Relaxed structures from a DFT study of Ti(CH3)2 adsorbed on Si-terminated C54-TiSi2(111)

They can include metastable forms and reference structures, such as a clean host or a free molecule. Learned potentials proposed many of the starting structures, and made any amorphous part.

A slab (C2H6Si48Ti25), relaxed in rev-vdW-DF2 with the first 30 atoms held:
81
Lattice="11.8869 0 0 -3.2621 11.4608 0 0 0 22.5" pbc="T T F"
Si 0.07 2.651 6
Si 6.014 2.651 6
Si 2.945 6.471 6
Si 8.889 6.471 6
Si -0.123 10.292 6
Si 5.82 10.292 6
Si 3.042 1.896 6.934
Si 8.986 1.896 6.934
Si -0.026 5.716 6.934
Si 5.917 5.716 6.934
Si 2.849 9.536 6.934
Si 8.792 9.536 6.934
Ti 5.072 0.384 7.256
Ti 11.016 0.384 7.256
Ti 2.004 4.204 7.256
Ti 7.947 4.204 7.256
Ti -1.065 8.024 7.256
Ti 4.879 8.024 7.256
Ti -0.968 3.448 8.19
Ti 4.975 3.448 8.19
Ti 1.907 7.269 8.19
Ti 7.85 7.269 8.19
Ti -1.162 11.089 8.19
Ti 4.782 11.089 8.19
Si 1.062 1.936 8.512
Si 7.005 1.936 8.512
Si 3.937 5.757 8.512
Si 9.88 5.757 8.512
Si 0.868 9.577 8.512
Si 6.812 9.577 8.512
Si 3.993 1.21 9.464
Si 9.925 1.201 9.45
Si 0.952 5.034 9.458
Si 6.87 5.029 9.463
Si 3.788 8.848 9.465
Si -2.146 8.861 9.451
Si 2.931 3.45 9.746
Si 8.862 3.45 9.749
Si -0.15 7.284 9.737
Si 5.792 7.275 9.719
Si 2.724 11.094 9.745
Si 8.672 11.099 9.734
Si -0.061 2.684 10.539
Si 5.897 2.697 10.541
Si 2.834 6.505 10.48
Si 8.764 6.524 10.549
Si -0.247 10.339 10.541
Si 5.69 10.333 10.543
Ti -1.054 5.03 11.041
Ti 1.985 1.194 11.15
Ti 7.943 1.19 11.137
Ti 4.858 4.996 11.127
Ti 7.745 8.831 11.149
Ti 1.769 8.782 11.192
Ti 10.862 0.446 11.89
Ti 4.916 0.461 11.905
Ti 1.835 4.295 11.89
Ti 7.833 4.292 11.929
Ti -1.232 8.08 11.866
Ti 4.737 8.108 11.875
Si 6.655 6.563 12.246
Si 3.78 2.76 12.28
Si 9.745 2.759 12.336
Si -2.338 10.395 12.271
Si 3.591 10.395 12.267
Si 0.606 6.513 12.756
Si 3.034 6.47 12.8
Si 0.193 2.619 12.939
Si 6.126 2.642 12.9
Si -0.007 10.25 12.902
Si 5.928 10.286 12.91
Si 8.947 6.476 12.96
Ti -1.152 4.778 13.747
C 0.366 6.563 14.736
H 0.571 7.622 14.958
H -0.643 6.419 15.183
H 1.094 5.945 15.28
H 9.893 3.146 15.717
C 10.415 4.116 15.733
H 9.763 4.856 16.233
H -0.537 4.021 16.308

A slab (C2H6Si48Ti25, net moment 0.6 μB), relaxed in rev-vdW-DF2 with the first 30 atoms held:
81
Lattice="11.8869 0 0 -3.2621 11.4608 0 0 0 22.5" pbc="T T F"
Si 0.07 2.651 6
Si 6.014 2.651 6
Si 2.945 6.471 6
Si 8.889 6.471 6
Si -0.123 10.292 6
Si 5.82 10.292 6
Si 3.042 1.896 6.934
Si 8.986 1.896 6.934
Si -0.026 5.716 6.934
Si 5.917 5.716 6.934
Si 2.849 9.536 6.934
Si 8.792 9.536 6.934
Ti 5.072 0.384 7.256
Ti 11.016 0.384 7.256
Ti 2.004 4.204 7.256
Ti 7.947 4.204 7.256
Ti -1.065 8.024 7.256
Ti 4.879 8.024 7.256
Ti -0.968 3.448 8.19
Ti 4.975 3.448 8.19
Ti 1.907 7.269 8.19
Ti 7.85 7.269 8.19
Ti -1.162 11.089 8.19
Ti 4.782 11.089 8.19
Si 1.062 1.936 8.512
Si 7.005 1.936 8.512
Si 3.937 5.757 8.512
Si 9.88 5.757 8.512
Si 0.868 9.577 8.512
Si 6.812 9.577 8.512
Si 3.987 1.216 9.447
Si 9.928 1.205 9.467
Si 0.926 5.023 9.456
Si 6.874 5.026 9.468
Si -2.136 8.838 9.454
Si 3.825 8.863 9.473
Si 2.922 3.458 9.719
Si 8.871 3.455 9.748
Si -0.145 7.265 9.748
Si 5.807 7.265 9.741
Si 2.72 11.115 9.741
Si 8.664 11.093 9.704
Si -0.06 2.696 10.541
Si 2.818 6.526 10.548
Si 8.779 6.511 10.549
Si 5.712 10.322 10.484
Si 5.902 2.694 10.551
Si -0.289 10.373 10.555
Ti 1.982 1.201 11.101
Ti -1.054 5.006 11.146
Ti 7.75 8.815 11.12
Ti 1.779 8.894 11.095
Ti 7.932 1.143 11.206
Ti 4.86 5.011 11.151
Ti 4.881 0.391 11.907
Ti 10.917 0.446 11.874
Ti 1.879 4.255 11.888
Ti 7.81 4.261 11.912
Ti -1.156 8.09 11.912
Ti 4.738 8.105 11.891
Si 3.822 2.728 12.237
Si -2.232 10.384 12.236
Si 9.764 2.738 12.263
Si 6.681 6.561 12.278
Si 0.779 6.563 12.381
Si 3.558 10.339 12.687
Si 5.996 10.24 12.798
Si 0.219 2.625 12.906
Si 6.144 2.573 12.911
Si 3.15 6.355 12.943
Si 9.033 6.449 12.909
Si -0.003 10.196 13.124
Ti 1.912 8.584 13.624
C 3.264 10.35 14.683
H 4.274 10.596 15.045
H 2.575 11.13 15.036
C 0.149 9.607 15.052
H 3.032 9.404 15.248
H -0.907 9.401 15.274
H 0.665 8.674 15.396
H 0.503 10.427 15.695

A slab (C2H6Si48Ti25), relaxed in rev-vdW-DF2 with the first 30 atoms held:
81
Lattice="11.8869 0 0 -3.2621 11.4608 0 0 0 22.5" pbc="T T F"
Si 0.07 2.651 6
Si 6.014 2.651 6
Si 2.945 6.471 6
Si 8.889 6.471 6
Si -0.123 10.292 6
Si 5.82 10.292 6
Si 3.042 1.896 6.934
Si 8.986 1.896 6.934
Si -0.026 5.716 6.934
Si 5.917 5.716 6.934
Si 2.849 9.536 6.934
Si 8.792 9.536 6.934
Ti 5.072 0.384 7.256
Ti 11.016 0.384 7.256
Ti 2.004 4.204 7.256
Ti 7.947 4.204 7.256
Ti -1.065 8.024 7.256
Ti 4.879 8.024 7.256
Ti -0.968 3.448 8.19
Ti 4.975 3.448 8.19
Ti 1.907 7.269 8.19
Ti 7.85 7.269 8.19
Ti -1.162 11.089 8.19
Ti 4.782 11.089 8.19
Si 1.062 1.936 8.512
Si 7.005 1.936 8.512
Si 3.937 5.757 8.512
Si 9.88 5.757 8.512
Si 0.868 9.577 8.512
Si 6.812 9.577 8.512
Si 3.974 1.222 9.455
Si 9.972 1.219 9.456
Si 0.908 5.028 9.462
Si 6.873 5.035 9.458
Si 3.777 8.849 9.451
Si -2.14 8.854 9.461
Si 2.922 3.469 9.736
Si 8.87 3.452 9.736
Si -0.155 7.27 9.74
Si 5.79 7.269 9.736
Si 2.698 11.108 9.747
Si 8.683 11.092 9.745
Si -0.031 2.689 10.491
Si 5.872 2.694 10.511
Si 2.808 6.51 10.549
Si 8.766 6.522 10.545
Si -0.239 10.349 10.517
Si 5.707 10.318 10.548
Ti 7.937 1.187 11.047
Ti 1.985 1.173 11.14
Ti 1.796 8.831 11.143
Ti 7.742 8.831 11.147
Ti -1.105 4.97 11.174
Ti 4.869 5.008 11.154
Ti 10.851 0.472 11.88
Ti 1.832 4.284 11.881
Ti 7.82 4.287 11.862
Ti -1.224 8.098 11.9
Ti 4.735 8.078 11.898
Ti 5.008 0.494 12.047
Si 3.669 10.375 12.157
Si 3.742 2.751 12.299
Si 0.719 6.579 12.262
Si 6.684 6.578 12.275
Si -2.374 10.399 12.294
Si 9.577 2.647 12.686
Si 0.131 2.644 12.817
Si 6.019 2.844 12.885
Si 3.062 6.449 12.912
Si 9.019 6.435 12.911
Si -0.038 10.268 12.852
Si 5.928 10.296 12.971
Ti 7.727 1.084 13.671
H 4.875 0.191 14.44
C 5.96 0.31 14.649
C 9.269 2.4 14.742
H 9.842 3.286 15.047
H 3.024 10.825 15.118
H 9.754 1.526 15.213
H 8.265 2.599 15.192
H 5.997 1.135 15.397

A slab (C2H6Si48Ti25), relaxed in rev-vdW-DF2 with the first 30 atoms held:
81
Lattice="11.8869 0 0 -3.2621 11.4608 0 0 0 22.5" pbc="T T F"
Si 0.07 2.651 6
Si 6.014 2.651 6
Si 2.945 6.471 6
Si 8.889 6.471 6
Si -0.123 10.292 6
Si 5.82 10.292 6
Si 3.042 1.896 6.934
Si 8.986 1.896 6.934
Si -0.026 5.716 6.934
Si 5.917 5.716 6.934
Si 2.849 9.536 6.934
Si 8.792 9.536 6.934
Ti 5.072 0.384 7.256
Ti 11.016 0.384 7.256
Ti 2.004 4.204 7.256
Ti 7.947 4.204 7.256
Ti -1.065 8.024 7.256
Ti 4.879 8.024 7.256
Ti -0.968 3.448 8.19
Ti 4.975 3.448 8.19
Ti 1.907 7.269 8.19
Ti 7.85 7.269 8.19
Ti -1.162 11.089 8.19
Ti 4.782 11.089 8.19
Si 1.062 1.936 8.512
Si 7.005 1.936 8.512
Si 3.937 5.757 8.512
Si 9.88 5.757 8.512
Si 0.868 9.577 8.512
Si 6.812 9.577 8.512
Si 3.995 1.208 9.463
Si 9.964 1.214 9.458
Si 0.913 5.027 9.465
Si 6.865 5.041 9.451
Si 3.788 8.842 9.45
Si -2.143 8.851 9.464
Si 2.917 3.455 9.719
Si 8.862 3.464 9.736
Si -0.151 7.274 9.745
Si 5.797 7.279 9.734
Si 2.725 11.091 9.749
Si 8.68 11.091 9.745
Si -0.04 2.686 10.48
Si 5.889 2.704 10.548
Si 2.816 6.513 10.543
Si 8.765 6.519 10.541
Si -0.24 10.338 10.54
Si 5.689 10.325 10.539
Ti 7.958 1.21 11.041
Ti 1.983 1.176 11.126
Ti 4.87 5.011 11.149
Ti 1.806 8.831 11.137
Ti 7.735 8.835 11.15
Ti -1.106 4.962 11.192
Ti 4.958 0.473 11.928
Ti 10.848 0.475 11.89
Ti 1.862 4.288 11.874
Ti 7.779 4.26 11.866
Ti -1.221 8.102 11.905
Ti 4.725 8.087 11.89
Si 3.779 2.743 12.245
Si 0.716 6.576 12.267
Si 6.673 6.575 12.271
Si -2.357 10.4 12.28
Si 3.608 10.4 12.335
Si 0.16 2.649 12.8
Si 9.619 2.693 12.755
Si 9.005 6.43 12.901
Si 3.053 6.467 12.91
Si -0.011 10.283 12.9
Si 5.942 10.262 12.94
Si 6.07 2.659 12.96
Ti 7.855 0.962 13.747
C 9.379 2.75 14.733
H 9.57 3.81 14.957
H 8.373 2.59 15.181
H 10.113 2.139 15.277
C 7.506 0.325 15.736
H 3.708 10.824 15.712
H 6.865 1.073 16.236
H 8.438 0.215 16.314

A slab (C2H6Si48Ti25), relaxed in rev-vdW-DF2 with the first 30 atoms held:
81
Lattice="11.8869 0 0 -3.2621 11.4608 0 0 0 22.5" pbc="T T F"
Si 0.07 2.651 6
Si 6.014 2.651 6
Si 2.945 6.471 6
Si 8.889 6.471 6
Si -0.123 10.292 6
Si 5.82 10.292 6
Si 3.042 1.896 6.934
Si 8.986 1.896 6.934
Si -0.026 5.716 6.934
Si 5.917 5.716 6.934
Si 2.849 9.536 6.934
Si 8.792 9.536 6.934
Ti 5.072 0.384 7.256
Ti 11.016 0.384 7.256
Ti 2.004 4.204 7.256
Ti 7.947 4.204 7.256
Ti -1.065 8.024 7.256
Ti 4.879 8.024 7.256
Ti -0.968 3.448 8.19
Ti 4.975 3.448 8.19
Ti 1.907 7.269 8.19
Ti 7.85 7.269 8.19
Ti -1.162 11.089 8.19
Ti 4.782 11.089 8.19
Si 1.062 1.936 8.512
Si 7.005 1.936 8.512
Si 3.937 5.757 8.512
Si 9.88 5.757 8.512
Si 0.868 9.577 8.512
Si 6.812 9.577 8.512
Si 0.954 5.033 9.441
Si 3.999 1.215 9.459
Si 9.918 1.202 9.452
Si 6.851 5.047 9.458
Si 3.79 8.849 9.455
Si -2.131 8.85 9.464
Si 2.936 3.453 9.742
Si 8.825 3.454 9.732
Si -0.152 7.256 9.74
Si 5.797 7.288 9.742
Si 2.722 11.089 9.732
Si 8.667 11.09 9.738
Si 5.893 2.713 10.517
Si 2.824 6.506 10.521
Si 8.749 6.5 10.522
Si -0.241 10.347 10.54
Si -0.029 2.67 10.552
Si 5.682 10.328 10.551
Ti -1.08 4.963 10.972
Ti 7.936 1.191 11.137
Ti 1.787 8.81 11.133
Ti 2.002 1.19 11.156
Ti 4.861 5.003 11.153
Ti 7.751 8.825 11.164
Ti 10.874 0.434 11.906
Ti 4.92 0.461 11.893
Ti 1.84 4.277 11.881
Ti -1.178 8.111 11.904
Ti 4.694 8.097 11.885
Ti 7.884 4.313 12.037
Si 9.823 2.746 12.152
Si 3.779 2.76 12.294
Si 6.62 6.58 12.316
Si -2.321 10.399 12.272
Si 3.602 10.401 12.261
Si 0.634 6.523 12.385
Si 6.114 2.619 12.851
Si 3.006 6.459 12.872
Si 8.897 6.681 12.887
Si 0.013 10.264 12.905
Si 5.937 10.266 12.915
Si 0.192 2.658 12.978
Ti -1.192 4.923 13.759
H 7.732 4.081 14.332
C 8.804 4.25 14.582
H 9.148 3.316 15.067
H 8.783 5.068 15.331
H 0.957 5.332 15.506
C -0.127 5.165 15.564
H -0.595 6.049 16.039
H -0.312 4.285 16.207
